Relaxed crystal structures

Zr3Al2N (P4132), no spin, relaxed in r2SCAN:
{"group": "P4_132", "cell": {"a": 7.384}, "sites": [["Zr", "12d", 0.125, 0.2074, 0.4574], ["Al", "8c", 0.0729, 0.0729, 0.0729], ["N", "4a", 0.375, 0.375, 0.375]]}
